Relaxed structures from a DFT study of these cases:
- an O vacancy near the interface of amorphous SiO2 on amorphous InGaZnO4
- an O vacancy with added 2 H near the interface of amorphous SiO2 on amorphous InGaZnO4

They can include metastable forms and reference structures, such as a clean host or a free molecule. Learned potentials proposed many of the starting structures, and made any amorphous part.

A periodic cell (Ga20H2In20O149Si35Zn20, charge +2), relaxed in r2SCAN:
246
Lattice="11 0 0 0 11 0 0 0 26.3236" pbc="T T T"
Si 9.316 10.098 0.1
O 4.718 10.296 0.114
O 7.621 9.994 0.179
O 9.781 0.559 0.464
O 6.723 1.915 0.457
Zn 0.465 5.805 0.53
O 1.548 7.496 0.517
Zn 8.847 2.149 0.583
O 4.632 3.773 0.6
Ga 6.269 0.173 0.722
O 2.13 2.528 0.719
O 2.059 10.426 0.822
In 5.401 5.823 0.92
O 9.567 6.04 0.991
O 6.652 7.485 1.152
O 10.001 9.051 1.167
Zn 3.015 3.901 1.946
In 8.641 7.577 1.9
Ga 0.898 8.773 1.866
O 9.084 3.287 2.123
In 1.877 1.038 2.173
O 1.096 4.789 2.175
O 6.025 10.842 2.493
Zn 4.572 9.444 2.628
O 4.3 5.47 2.685
Ga 10.705 3.685 2.828
O 2.669 8.503 2.83
O 10.942 7.549 3.105
O 5.993 2.929 3.175
O 0.687 10.292 3.165
O 3.479 10.972 3.341
O 0.496 2.109 3.358
O 3.165 2.556 3.403
Zn 7.848 2.595 3.376
Zn 3.655 7.049 3.715
O 8.143 8.589 3.657
Ga 5.564 4.598 3.787
Zn 0.833 5.981 3.821
Zn 7.433 10.36 3.787
O 7.022 5.729 3.9
In 5.011 1.278 3.986
O 8.531 0.943 4.138
Ga 2.223 9.876 4.14
O 5.095 8.318 4.223
O 10.33 4.66 4.433
In 10.602 0.664 4.592
Zn 6.816 7.506 4.802
In 9.945 8.255 4.795
O 2.392 6.238 4.959
Ga 2.466 2.226 5.092
O 6.228 10.991 5.256
O 1.662 0.579 5.428
In 8.399 5.036 5.367
O 4.782 4.682 5.452
O 7.297 3.269 5.577
O 2.576 9.094 5.732
O 10.073 10.022 5.774
O 4.141 1.861 5.897
O 8.602 7.032 5.915
Zn 5.056 9.459 5.874
O 1.773 3.636 6.071
In 7.918 1.294 6.241
O 10.102 1.949 6.228
Zn 10.836 3.749 6.184
Ga 3.101 4.956 6.229
O 0.195 7.202 6.192
Ga 1.952 7.553 6.489
Ga 5.646 3.604 6.745
O 6.175 8.044 6.843
O 9.492 4.848 7.31
In 2.017 10.57 7.279
O 3.123 6.436 7.425
O 6.139 1.92 7.518
Ga 9.961 6.739 7.509
O 4.237 10.22 7.509
Ga 4.519 1.054 7.632
O 6.563 4.987 7.694
Zn 9.872 10.031 7.688
O 3.917 3.967 7.754
Zn 5.276 6.549 7.841
O 7.864 10.704 7.788
Ga 7.433 8.836 7.925
Zn 10.489 1.81 8.215
O 8.587 2.262 8.34
O 9.176 8.267 8.315
O 1.701 8.681 8.274
O 0.302 0.061 8.431
O 2.801 1.327 8.427
Ga 2.54 3.149 8.616
Ga 7.962 4.038 8.556
O 0.699 3.335 8.813
O 0.318 6.289 8.854
Ga 7.063 1.206 9.121
In 2.275 6.987 9.435
O 4.464 7.551 9.379
O 5.17 0.676 9.602
Ga 10.764 4.728 9.619
In 4.791 9.607 9.587
O 6.798 8.857 9.674
O 6.797 3.108 9.862
O 8.918 4.913 9.915
Zn 0.958 9.604 9.919
O 3.353 3.184 10.405
O 7.779 0.498 10.7
Zn 5.216 3.796 10.7
O 2.941 10.089 10.672
In 3.205 1.127 10.806
In 8.395 9.45 10.863
O 10.362 10.142 10.851
O 3.247 5.879 10.957
O 6.127 5.601 11.098
Ga 4.814 6.846 11.086
O 1.434 8.038 11.247
O 9.863 2.374 11.341
O 0.444 4.941 11.349
Ga 7.96 5.626 11.374
In 7.832 2.402 11.576
Zn 2.292 4.322 11.598
Ga 10.641 0.761 11.715
O 8.899 7.17 11.749
O 1.345 1.437 11.856
O 4.775 8.433 12.056
O 5.836 2.545 12.331
In 0.042 6.894 12.259
Zn 10.319 3.833 12.593
O 8.11 4.269 12.639
In 2.751 9.096 12.644
O 7.633 9.389 12.814
O 3.674 1.132 12.932
O 9.958 0.036 13.369
H 4.324 5.769 13.413
O 5.987 0.094 13.483
Si 5.163 1.502 13.451
O 2.486 4.041 13.516
Ga 5.789 9.17 13.495
Zn 7.957 0.093 13.735
O 10.339 5.516 13.714
Zn 8.549 7.881 13.653
O 10.464 8.367 13.708
O 2.037 6.741 13.779
O 1.398 10.209 13.79
In 1.886 1.85 13.899
O 10.887 2.667 14.095
Si 3.084 5.42 14.124
Si 10.855 9.884 14.138
O 8.252 1.978 14.172
In 6.83 3.635 14.336
O 4.084 9.234 14.448
H 1.571 6.97 14.6
O 6.672 7.871 14.55
O 5.288 2.352 14.794
Si 9.591 2.457 15.019
O 6.238 5.323 15.176
Si 9.79 5.415 15.215
O 8.62 6.549 15.408
O 9.055 3.962 15.479
Si 6.956 6.667 15.602
O 3.274 5.543 15.7
O 10.364 10 15.69
O 2.203 1.883 15.867
Si 4.107 9.629 16.051
O 0.041 5.584 16.198
O 5.431 10.547 16.226
O 9.866 1.513 16.278
O 2.784 10.4 16.536
O 7.937 10.791 16.465
Si 9.545 10.969 16.692
O 4.321 8.332 16.976
Si 2.494 0.914 17.101
O 4.425 3.691 17.147
O 6.622 7.064 17.116
Si 6.527 0.152 17.237
Si 3.514 5.002 17.212
O 6.321 1.752 17.413
Si 0.531 5.423 17.734
O 2.014 4.77 17.796
Si 5.239 7.383 17.912
O 3.794 1.332 17.996
Si 4.962 2.445 18.01
O 1.253 0.91 18.133
O 4.329 6.066 18.117
O 9.956 10.689 18.21
O 0.562 6.942 18.289
O 10.47 4.507 18.529
O 6.464 10.48 18.703
Si 10.96 0.669 19.049
O 10.087 2.008 19.298
O 5.737 8.043 19.305
O 5.334 2.977 19.493
O 2.585 8.091 19.583
Si 1.143 7.363 19.731
Si 10.295 3.518 19.806
Si 5.857 9.568 19.893
O 4.327 9.926 20.301
O 0.382 0.013 20.446
O 3.113 3.989 20.443
O 0.153 8.386 20.493
O 1.333 6.011 20.58
O 0.634 3.505 20.693
Si 4.685 3.791 20.721
O 9.051 4.03 20.719
O 5.293 5.287 20.892
Si 3.33 8.783 20.858
Si 1.764 4.555 21.106
O 6.705 9.748 21.245
Si 0.627 9.698 21.34
O 4.064 7.605 21.705
O 2.188 9.509 21.739
O 4.896 2.969 22.091
Si 5.031 6.364 22.074
Si 8.78 3.927 22.311
O 6.488 6.941 22.421
O 7.485 3.018 22.588
O 1.92 4.699 22.7
O 10.812 9.828 22.704
Si 6.73 10.337 22.777
O 6.04 0.796 22.883
O 8.907 8.022 22.856
Si 6.062 2.391 23.043
O 10.134 3.384 23.003
O 8.536 5.386 23.037
O 8.309 10.586 23.089
Si 7.858 6.865 23.231
O 4.378 5.549 23.344
Si 9.425 9.471 23.405
O 6.063 9.339 23.838
Si 2.923 5.049 23.902
O 5.732 2.831 24.57
Si 10.558 3.421 24.569
O 2.362 6.335 24.735
O 0.729 2.335 24.81
O 2.969 3.689 24.798
O 7.58 6.914 24.841
O 9.693 9.443 24.992
O 2.979 0.916 25.149
O 2.82 9.088 25.079
O 10.898 4.914 25.16
O 9.12 3.164 25.32
Si 2.232 2.367 25.425
In 8.703 5.257 25.645
In 6.198 8.448 25.638
Si 2.749 7.575 25.706
Si 3.127 10.469 25.909
Si 5.932 3.216 26.123
O 4.303 7.296 26.193
O 6.863 4.556 26.319

A periodic cell (Ga20H2In20O149Si35Zn20, charge +2), relaxed in r2SCAN:
246
Lattice="11 0 0 0 11 0 0 0 26.3236" pbc="T T T"
O 6.875 4.584 0.021
Si 9.305 10.127 0.12
O 7.611 10.021 0.185
O 4.655 10.296 0.221
O 6.684 1.943 0.364
O 9.754 0.593 0.485
Zn 0.484 5.813 0.541
O 1.556 7.496 0.51
Zn 8.806 2.182 0.602
O 4.617 3.829 0.568
Ga 6.252 0.21 0.684
O 2.118 2.534 0.708
O 1.973 10.425 0.785
In 5.43 5.848 0.958
O 9.592 6.034 1.036
O 6.712 7.487 1.18
O 9.999 9.08 1.181
Ga 0.894 8.815 1.838
Zn 3.01 3.934 1.912
In 8.699 7.589 1.957
In 1.823 1.061 2.151
O 9.067 3.285 2.163
O 1.092 4.806 2.191
Zn 4.546 9.511 2.488
O 6.051 10.926 2.463
O 4.301 5.503 2.694
Ga 10.688 3.719 2.849
O 2.635 8.541 2.786
O 10.92 7.573 3.111
O 0.679 10.352 3.128
O 3.467 0.016 3.244
O 6.016 2.996 3.159
O 0.506 2.163 3.393
O 3.173 2.617 3.368
Zn 7.861 2.614 3.465
Zn 3.633 7.108 3.679
O 8.179 8.644 3.699
Ga 5.56 4.644 3.802
Zn 0.826 6.008 3.832
Zn 7.396 10.395 3.783
In 4.993 1.333 3.895
O 7.027 5.774 3.915
O 5.091 8.383 4.085
Ga 2.223 9.923 4.093
O 8.561 0.925 4.194
O 10.323 4.682 4.469
In 10.636 0.685 4.614
Zn 6.78 7.559 4.743
In 9.975 8.266 4.843
O 2.405 6.266 4.939
Ga 2.485 2.317 5.057
O 6.152 0.054 5.195
O 1.755 0.642 5.345
In 8.399 5.116 5.392
O 4.792 4.774 5.487
O 7.316 3.308 5.562
O 2.594 9.095 5.659
O 4.215 2.06 5.827
Zn 5.007 9.489 5.753
O 10.574 9.948 5.807
O 8.578 7.128 5.977
O 1.805 3.675 6.134
Zn 10.837 3.762 6.233
Ga 3.104 5.01 6.235
O 0.201 7.094 6.199
In 7.91 1.313 6.264
O 10.125 1.954 6.261
Ga 1.938 7.591 6.474
Ga 5.651 3.601 6.686
O 6.104 8.026 6.73
In 1.918 10.579 7.178
O 9.433 4.877 7.319
O 3.137 6.462 7.413
O 4.209 10.265 7.37
O 8.029 10.522 7.415
Ga 4.456 1.097 7.49
O 6.12 1.913 7.483
Ga 10.013 6.72 7.585
Zn 9.915 9.983 7.631
O 6.519 4.98 7.729
Ga 7.479 8.755 7.729
Zn 5.247 6.602 7.8
O 3.96 3.993 7.919
O 2.733 1.337 8.173
O 1.679 8.673 8.188
Zn 10.406 1.781 8.259
O 8.499 2.275 8.326
O 0.278 0.058 8.447
O 9.193 8.229 8.38
Ga 2.454 3.081 8.603
Ga 7.99 4.086 8.566
O 0.617 3.303 8.808
O 0.356 6.206 8.879
Ga 6.868 1.436 9.193
In 2.274 6.987 9.416
O 4.406 7.641 9.358
In 4.743 9.678 9.371
O 5.073 0.737 9.5
O 6.758 8.957 9.457
Ga 10.827 4.69 9.755
O 6.677 3.233 9.885
Zn 4.976 4.207 9.862
Zn 0.945 9.659 9.855
O 8.977 4.778 10.005
O 3.276 3.117 10.344
O 7.787 0.583 10.545
In 8.378 9.537 10.604
O 2.946 10.14 10.567
O 3.468 5.755 10.796
O 6.245 5.837 10.778
O 10.335 10.144 10.834
In 3.413 1.153 10.967
Ga 4.875 6.959 11.046
O 1.385 8.026 11.104
O 0.652 4.893 11.423
Ga 7.96 5.583 11.4
O 9.772 2.366 11.49
In 7.687 2.433 11.644
Ga 10.596 0.741 11.714
Zn 2.561 4.351 11.748
O 1.355 1.254 11.845
O 9.056 7.001 11.758
O 5.714 1.82 12.127
O 4.711 8.463 12.155
In 0.242 6.832 12.417
In 2.615 9.18 12.491
Zn 10.607 3.707 12.637
O 7.658 9.366 12.574
O 7.711 4.261 12.696
O 3.677 0.537 13.076
O 2.65 3.415 13.382
Ga 5.969 9.029 13.376
O 9.934 10.972 13.394
Si 5.154 1.152 13.486
Zn 8.605 7.838 13.456
O 2.207 7.281 13.6
Zn 7.984 0.023 13.692
O 10.36 5.375 13.71
H 4.55 6.406 13.736
O 10.459 8.329 13.719
In 1.822 1.47 13.916
O 1.361 10.194 13.888
O 6.024 10.804 13.892
H 3.295 3.653 14.059
O 8.187 1.926 14.184
O 10.887 2.512 14.152
Si 10.809 9.826 14.201
O 6.833 7.755 14.422
In 6.767 3.587 14.5
O 5.208 2.275 14.633
Si 3.481 7.006 14.558
Si 9.551 2.374 15.026
O 3.996 8.564 14.987
Si 9.836 5.324 15.23
O 6.296 5.297 15.404
O 9.05 3.89 15.478
O 8.71 6.48 15.479
Si 7.077 6.659 15.631
O 10.264 9.939 15.731
O 3.347 6.034 15.835
O 2.165 1.711 15.863
O 0.093 5.468 16.199
O 9.768 1.446 16.312
Si 4.038 9.432 16.422
O 5.303 10.422 16.366
O 7.842 10.732 16.54
O 2.706 10.27 16.712
Si 9.45 10.91 16.742
O 4.334 3.725 16.948
O 6.674 7.294 17.052
Si 2.426 0.837 17.157
Si 3.621 5.16 17.194
Si 6.433 0.114 17.291
O 6.199 1.73 17.327
O 4.299 8.362 17.57
Si 0.585 5.401 17.731
O 2.138 4.934 17.811
Si 4.859 2.504 17.893
O 3.71 1.379 18.003
Si 5.437 7.35 18.108
O 1.183 0.885 18.176
O 4.642 5.945 18.193
O 0.446 6.903 18.327
O 9.891 10.639 18.256
O 10.616 4.379 18.516
O 6.411 10.509 18.788
Si 10.896 0.62 19.09
O 5.257 3.107 19.342
O 10.032 1.958 19.364
O 6.037 7.967 19.481
O 2.502 7.934 19.652
Si 10.361 3.461 19.825
Si 1.019 7.294 19.782
Si 5.899 9.532 19.977
O 4.321 9.753 20.274
O 3.134 4.145 20.472
O 0.082 8.364 20.544
O 0.353 10.972 20.478
O 1.121 5.933 20.634
O 0.702 3.382 20.721
Si 4.702 3.843 20.662
O 9.135 4.071 20.705
O 5.405 5.284 20.922
Si 3.288 8.67 20.869
Si 1.731 4.536 21.145
O 6.682 9.831 21.339
Si 0.609 9.666 21.373
O 4.026 7.514 21.736
O 2.175 9.456 21.738
O 4.931 2.925 21.97
Si 5.054 6.328 22.11
Si 8.806 3.968 22.285
O 7.501 3.063 22.531
O 6.46 6.986 22.512
O 1.896 4.696 22.735
O 10.83 9.833 22.755
O 8.889 8.072 22.864
Si 6.739 10.401 22.868
O 6.06 0.858 22.996
Si 6.076 2.458 23.008
O 10.136 3.412 23.013
O 8.551 5.428 22.994
O 8.326 10.634 23.149
Si 7.874 6.888 23.244
O 4.395 5.474 23.346
Si 9.43 9.501 23.44
Si 2.934 5.018 23.915
O 6.064 9.408 23.93
O 5.728 2.992 24.502
Si 10.552 3.429 24.579
O 0.708 2.324 24.811
O 2.967 3.647 24.786
O 2.414 6.309 24.763
O 7.636 6.923 24.862
O 9.695 9.453 25.025
O 2.968 0.898 25.149
O 2.836 9.073 25.079
O 10.906 4.916 25.178
O 9.112 3.182 25.331
Si 2.214 2.346 25.417
In 8.723 5.271 25.687
Si 2.776 7.566 25.721
In 6.255 8.431 25.671
Si 3.091 10.455 25.919
Si 5.915 3.276 26.078
O 4.333 7.317 26.225

A periodic cell (Ga20H2In20O149Si35Zn20), relaxed in r2SCAN:
246
Lattice="11 0 0 0 11 0 0 0 26.3236" pbc="T T T"
Si 9.312 10.112 0.098
O 4.733 10.332 0.055
O 7.62 10.02 0.153
O 9.775 0.582 0.418
O 6.718 1.938 0.398
Zn 0.479 5.81 0.546
O 1.539 7.516 0.501
Zn 8.835 2.167 0.61
O 4.623 3.791 0.581
Ga 6.266 0.201 0.704
O 2.143 2.539 0.713
O 2.08 10.465 0.799
In 5.401 5.842 0.957
O 9.587 6.043 1.007
O 6.683 7.484 1.142
O 9.989 9.07 1.168
In 8.666 7.572 1.943
Ga 0.884 8.765 1.888
Zn 2.996 3.918 1.967
O 9.045 3.309 2.138
In 1.885 1.048 2.18
O 1.081 4.787 2.169
O 6.029 10.843 2.464
Zn 4.583 9.438 2.633
O 4.271 5.459 2.689
Ga 10.685 3.68 2.83
O 2.652 8.503 2.811
O 5.974 2.924 3.136
O 10.911 7.543 3.101
O 0.693 10.294 3.146
O 0.457 2.09 3.312
O 3.489 10.973 3.324
O 3.136 2.571 3.426
Zn 7.839 2.599 3.437
Zn 3.629 7.053 3.718
O 8.139 8.582 3.681
Ga 5.544 4.581 3.788
Zn 0.795 5.976 3.843
Zn 7.426 10.349 3.772
O 7.001 5.712 3.897
In 5.023 1.274 3.984
O 8.544 0.913 4.126
Ga 2.226 9.879 4.132
O 5.087 8.299 4.192
O 10.355 4.624 4.457
In 10.611 0.654 4.593
Zn 6.806 7.486 4.813
In 9.939 8.243 4.832
O 2.379 6.204 4.938
Ga 2.499 2.224 5.134
O 6.217 10.964 5.232
O 1.688 0.578 5.405
In 8.395 5.015 5.365
O 7.305 3.218 5.526
O 4.761 4.633 5.466
O 2.57 9.063 5.705
O 10.171 10.002 5.808
O 4.186 1.902 5.909
O 8.594 7.012 5.924
Zn 5.042 9.437 5.856
In 7.932 1.242 6.239
O 10.114 1.926 6.235
O 1.839 3.589 6.237
Zn 10.853 3.727 6.235
Ga 3.103 4.974 6.211
O 0.191 7.13 6.181
Ga 1.93 7.552 6.523
Ga 5.658 3.535 6.718
O 6.163 8.014 6.805
O 9.466 4.807 7.295
In 1.994 10.541 7.266
O 3.134 6.396 7.408
O 6.165 1.85 7.484
Ga 9.958 6.691 7.521
O 4.225 10.199 7.481
Ga 4.518 1.028 7.641
O 6.578 4.946 7.644
Zn 9.871 9.978 7.719
Zn 5.286 6.537 7.822
O 7.872 10.656 7.785
Ga 7.421 8.789 7.907
O 4.043 3.931 7.965
Zn 10.466 1.745 8.232
O 1.698 8.629 8.235
O 9.161 8.213 8.334
O 2.781 1.294 8.361
O 8.575 2.213 8.363
O 0.303 0.012 8.466
Ga 7.976 4.003 8.528
Ga 2.47 3.101 8.558
O 0.634 3.278 8.803
O 0.325 6.214 8.834
Ga 7.053 1.149 9.109
In 2.274 6.924 9.431
O 4.426 7.542 9.351
O 5.149 0.665 9.582
O 6.755 8.825 9.647
In 4.75 9.592 9.559
Ga 10.776 4.681 9.655
O 6.693 3.111 9.785
Zn 5.002 4.053 9.934
O 8.931 4.827 9.922
Zn 0.972 9.576 9.931
O 3.232 3.122 10.391
O 7.753 0.485 10.725
O 2.949 10.045 10.726
In 3.215 1.094 10.837
In 8.374 9.38 10.813
O 10.325 10.083 10.836
O 6.191 5.638 10.861
O 3.377 5.747 10.87
Ga 4.872 6.847 11.042
O 1.402 7.983 11.148
Ga 7.965 5.626 11.328
O 9.781 2.342 11.358
O 0.468 4.884 11.384
In 7.72 2.473 11.487
Ga 10.554 0.718 11.639
Zn 2.323 4.308 11.614
O 8.945 7.128 11.74
O 1.291 1.293 11.849
O 4.79 8.361 12.099
In 0.137 6.856 12.342
O 5.898 2.496 12.497
Zn 10.241 3.794 12.575
O 8.102 4.287 12.633
In 2.733 8.902 12.677
O 7.614 9.373 12.778
O 3.655 1.146 12.976
O 9.975 0.026 13.377
O 5.965 0.045 13.545
Zn 7.946 0.146 13.547
Si 5.147 1.461 13.543
H 4.362 5.798 13.484
Ga 5.796 9.139 13.503
O 2.116 7.02 13.595
Zn 8.515 7.837 13.579
O 2.356 4.37 13.672
O 10.414 5.442 13.746
O 10.406 8.34 13.697
In 1.736 1.31 13.909
O 1.369 10.137 13.862
O 10.957 2.661 14.106
H 1.5 4.17 14.096
O 8.285 1.963 14.217
Si 3.059 5.846 14.161
Si 10.793 9.826 14.156
In 6.787 3.57 14.3
O 6.691 7.799 14.526
O 4.119 9.22 14.507
O 5.265 2.277 14.909
Si 9.637 2.441 15.024
O 6.296 5.253 15.24
Si 9.826 5.388 15.233
O 8.659 6.516 15.42
O 9.123 3.933 15.521
Si 7.001 6.62 15.601
O 3.279 5.828 15.748
O 10.306 9.95 15.707
O 2.161 1.839 15.8
Si 4.145 9.649 16.086
O 0.074 5.578 16.214
O 9.942 1.482 16.276
O 5.441 10.596 16.286
O 2.812 10.418 16.57
O 7.946 10.832 16.585
Si 9.554 10.964 16.715
Si 2.509 0.947 17.079
O 4.408 3.798 17.061
O 6.669 7.078 17.108
O 4.373 8.387 17.056
Si 3.543 5.14 17.194
Si 6.527 0.229 17.282
O 6.339 1.837 17.42
Si 0.555 5.459 17.741
O 2.062 4.865 17.81
O 3.801 1.438 17.937
Si 4.961 2.556 17.927
Si 5.316 7.421 17.935
O 1.3 0.962 18.151
O 4.4 6.112 18.168
O 10.029 10.681 18.221
O 0.52 6.973 18.315
O 10.527 4.508 18.541
O 6.429 10.594 18.767
Si 0.006 0.686 19.049
O 10.112 2.011 19.306
O 5.833 8.09 19.32
O 5.31 3.093 19.418
O 2.562 8.086 19.61
Si 10.332 3.521 19.809
Si 1.105 7.387 19.753
Si 5.866 9.615 19.916
O 4.319 9.914 20.312
O 0.441 0.046 20.454
O 3.127 4.098 20.454
O 0.135 8.43 20.512
O 1.26 6.035 20.612
O 0.667 3.502 20.708
Si 4.698 3.852 20.69
O 9.079 4.034 20.706
O 5.351 5.322 20.905
Si 3.324 8.777 20.873
Si 1.757 4.595 21.124
O 6.705 9.792 21.271
Si 0.636 9.732 21.357
O 4.064 7.601 21.711
O 2.19 9.504 21.766
O 4.912 2.973 22.026
Si 5.052 6.381 22.092
Si 8.79 3.954 22.297
O 6.49 6.986 22.452
O 7.487 3.052 22.567
O 1.913 4.733 22.714
O 10.811 9.886 22.709
O 8.916 8.063 22.834
Si 6.734 10.371 22.804
O 6.045 0.831 22.899
Si 6.061 2.429 23.022
O 10.13 3.404 23.007
O 8.55 5.426 22.977
O 8.314 10.623 23.11
Si 7.883 6.895 23.228
O 4.387 5.547 23.338
Si 9.43 9.502 23.413
Si 2.927 5.072 23.911
O 6.072 9.363 23.851
O 5.715 2.895 24.532
Si 10.556 3.448 24.577
O 2.38 6.37 24.724
O 0.73 2.362 24.804
O 2.966 3.708 24.791
O 7.627 6.938 24.835
O 9.703 9.445 24.992
O 2.978 0.942 25.109
O 10.903 4.942 25.149
O 2.825 9.11 25.065
O 9.125 3.187 25.333
Si 2.234 2.384 25.424
In 8.705 5.276 25.681
Si 2.755 7.605 25.712
In 6.21 8.463 25.655
Si 3.137 10.499 25.889
Si 5.92 3.248 26.099
O 4.306 7.32 26.202
O 6.849 4.588 26.291

A periodic cell (Ga20H2In20O149Si35Zn20), relaxed in r2SCAN:
246
Lattice="11 0 0 0 11 0 0 0 26.3236" pbc="T T T"
O 4.749 10.326 0.033
Si 9.315 10.094 0.094
O 7.623 10.007 0.155
O 9.786 0.566 0.396
O 6.739 1.927 0.438
Zn 0.477 5.811 0.535
O 1.542 7.515 0.496
Zn 8.859 2.153 0.612
O 4.632 3.772 0.588
Ga 6.274 0.188 0.708
O 2.141 2.538 0.708
O 2.101 10.462 0.798
In 5.398 5.832 0.938
O 9.585 6.049 0.99
O 6.676 7.477 1.137
O 9.991 9.061 1.173
In 8.656 7.565 1.94
Ga 0.887 8.759 1.89
Zn 3.001 3.919 1.959
O 9.061 3.314 2.128
In 1.89 1.045 2.175
O 1.09 4.795 2.163
O 6.025 10.834 2.467
O 4.278 5.467 2.68
Zn 4.583 9.436 2.65
Ga 10.698 3.688 2.826
O 2.655 8.502 2.82
O 5.982 2.937 3.139
O 10.92 7.539 3.104
O 0.695 10.296 3.14
O 0.464 2.095 3.304
O 3.49 10.975 3.33
O 3.138 2.574 3.415
Zn 7.846 2.613 3.419
Zn 3.637 7.052 3.725
O 8.144 8.592 3.674
Ga 5.561 4.602 3.777
Zn 0.815 5.979 3.843
Zn 7.432 10.36 3.775
O 7.021 5.731 3.882
In 5.023 1.285 3.975
O 8.544 0.931 4.12
Ga 2.223 9.885 4.136
O 5.089 8.302 4.211
O 10.372 4.63 4.456
In 10.612 0.67 4.589
Zn 6.816 7.499 4.822
In 9.945 8.252 4.825
O 2.386 6.215 4.954
Ga 2.497 2.24 5.125
O 6.223 10.985 5.229
O 1.685 0.594 5.399
In 8.418 5.036 5.352
O 7.315 3.252 5.527
O 4.777 4.666 5.451
O 2.554 9.079 5.718
O 10.169 10.015 5.793
O 4.185 1.917 5.889
O 8.593 7.03 5.919
Zn 5.054 9.457 5.863
In 7.932 1.272 6.232
O 10.112 1.945 6.231
O 1.846 3.606 6.237
Zn 10.858 3.744 6.248
Ga 3.126 4.99 6.232
O 0.188 7.145 6.194
Ga 1.927 7.564 6.53
Ga 5.676 3.577 6.707
O 6.172 8.043 6.822
O 9.471 4.839 7.303
In 1.991 10.564 7.266
O 3.124 6.424 7.428
O 6.16 1.888 7.474
Ga 9.954 6.722 7.534
O 4.226 10.228 7.475
Ga 4.513 1.061 7.622
O 6.571 4.98 7.663
Zn 9.867 10.008 7.701
Zn 5.284 6.579 7.842
O 7.873 10.693 7.776
O 4.037 3.97 7.91
Ga 7.423 8.83 7.925
Zn 10.457 1.771 8.239
O 2.773 1.33 8.33
O 9.163 8.25 8.331
O 1.682 8.66 8.259
O 8.573 2.253 8.357
O 0.294 0.041 8.453
Ga 2.462 3.136 8.509
Ga 7.977 4.041 8.534
O 0.625 3.32 8.782
O 0.3 6.271 8.883
Ga 7.043 1.201 9.102
O 4.42 7.59 9.36
In 2.262 6.973 9.455
O 5.138 0.712 9.568
In 4.761 9.638 9.554
Ga 10.762 4.705 9.661
O 6.768 8.879 9.665
O 6.7 3.143 9.794
Zn 5.019 4.093 9.915
O 8.917 4.868 9.933
Zn 0.965 9.627 9.933
O 3.252 3.182 10.32
O 7.74 0.526 10.704
O 2.921 10.132 10.666
In 3.22 1.173 10.824
In 8.386 9.469 10.835
O 6.157 5.679 10.859
O 3.331 5.809 10.891
O 10.363 10.158 10.882
Ga 4.833 6.889 11.059
Ga 7.932 5.649 11.341
O 1.458 8.03 11.262
O 9.792 2.381 11.393
O 0.455 4.922 11.383
In 7.736 2.491 11.5
Zn 2.318 4.304 11.598
Ga 10.62 0.787 11.731
O 8.912 7.167 11.74
O 1.329 1.466 11.882
O 4.762 8.436 12.079
In 0.039 6.891 12.25
O 5.902 2.455 12.488
Zn 10.278 3.833 12.619
O 8.049 4.311 12.641
In 2.751 9.154 12.64
O 7.627 9.392 12.799
O 3.67 1.067 12.962
O 9.95 0.046 13.396
H 4.327 5.768 13.433
Si 5.148 1.434 13.54
O 2.506 4.019 13.529
Ga 5.796 9.133 13.509
O 5.974 0.029 13.612
Zn 7.95 0.144 13.639
Zn 8.55 7.88 13.617
O 10.321 5.516 13.73
O 10.465 8.368 13.721
O 2.018 6.696 13.798
O 1.391 10.229 13.829
In 1.875 1.845 13.913
O 10.873 2.664 14.13
Si 3.086 5.405 14.132
Si 10.845 9.887 14.152
O 8.23 1.985 14.266
In 6.739 3.579 14.287
O 6.682 7.781 14.499
O 4.087 9.192 14.492
H 1.531 6.91 14.61
O 5.2 2.292 14.887
Si 9.583 2.463 15.069
Si 9.798 5.411 15.236
O 6.277 5.25 15.26
O 8.639 6.546 15.465
O 9.098 3.967 15.557
Si 6.977 6.624 15.603
O 3.291 5.533 15.713
O 10.368 9.989 15.714
O 2.18 1.89 15.895
Si 4.101 9.612 16.076
O 0.075 5.611 16.195
O 9.88 1.505 16.323
O 5.432 10.507 16.297
O 7.95 10.767 16.53
O 2.784 10.404 16.551
Si 9.555 10.96 16.712
O 4.274 8.325 17.029
Si 2.501 0.918 17.111
O 6.609 7.099 17.095
O 4.425 3.685 17.174
Si 3.529 5.002 17.221
Si 6.54 0.139 17.269
O 6.337 1.74 17.439
Si 0.544 5.433 17.729
O 2.029 4.79 17.82
Si 5.24 7.384 17.915
O 3.804 1.326 18.009
Si 4.973 2.433 18.013
O 4.353 6.053 18.137
O 1.283 0.908 18.175
O 9.986 10.672 18.232
O 0.556 6.949 18.302
O 10.487 4.51 18.527
O 6.48 10.493 18.75
Si 10.976 0.664 19.063
O 10.102 2.004 19.308
O 5.75 8.037 19.312
O 5.344 2.965 19.502
O 2.586 8.099 19.589
Si 1.146 7.37 19.737
Si 10.308 3.518 19.799
Si 5.871 9.558 19.91
O 4.342 9.917 20.326
O 3.122 3.993 20.446
O 0.386 0.019 20.474
O 0.16 8.392 20.506
O 1.341 6.019 20.586
O 0.644 3.513 20.694
Si 4.693 3.782 20.723
O 9.058 4.022 20.707
O 5.309 5.275 20.897
Si 3.337 8.777 20.867
Si 1.774 4.562 21.107
O 6.725 9.731 21.258
Si 0.636 9.7 21.356
O 4.063 7.587 21.702
O 2.198 9.505 21.75
O 4.895 2.954 22.09
Si 5.043 6.356 22.075
Si 8.782 3.927 22.3
O 6.495 6.944 22.409
O 7.484 3.019 22.573
O 1.928 4.709 22.698
O 10.828 9.82 22.723
O 8.913 8.023 22.833
Si 6.749 10.331 22.784
O 6.058 0.791 22.879
Si 6.067 2.386 23.043
O 10.129 3.382 23.001
O 8.54 5.393 22.995
O 8.329 10.586 23.09
Si 7.867 6.865 23.221
O 4.39 5.544 23.342
Si 9.434 9.459 23.412
O 6.087 9.323 23.831
Si 2.928 5.067 23.904
O 5.735 2.831 24.562
Si 10.56 3.435 24.57
O 2.37 6.369 24.706
O 0.738 2.356 24.795
O 2.971 3.712 24.796
O 7.596 6.913 24.825
O 9.691 9.407 24.994
O 2.987 0.941 25.106
O 10.904 4.933 25.139
O 2.828 9.108 25.058
O 9.131 3.174 25.332
Si 2.24 2.382 25.42
In 8.705 5.264 25.669
Si 2.752 7.601 25.699
In 6.205 8.455 25.65
Si 3.148 10.497 25.881
Si 5.935 3.223 26.12
O 4.303 7.308 26.186
O 6.854 4.572 26.293
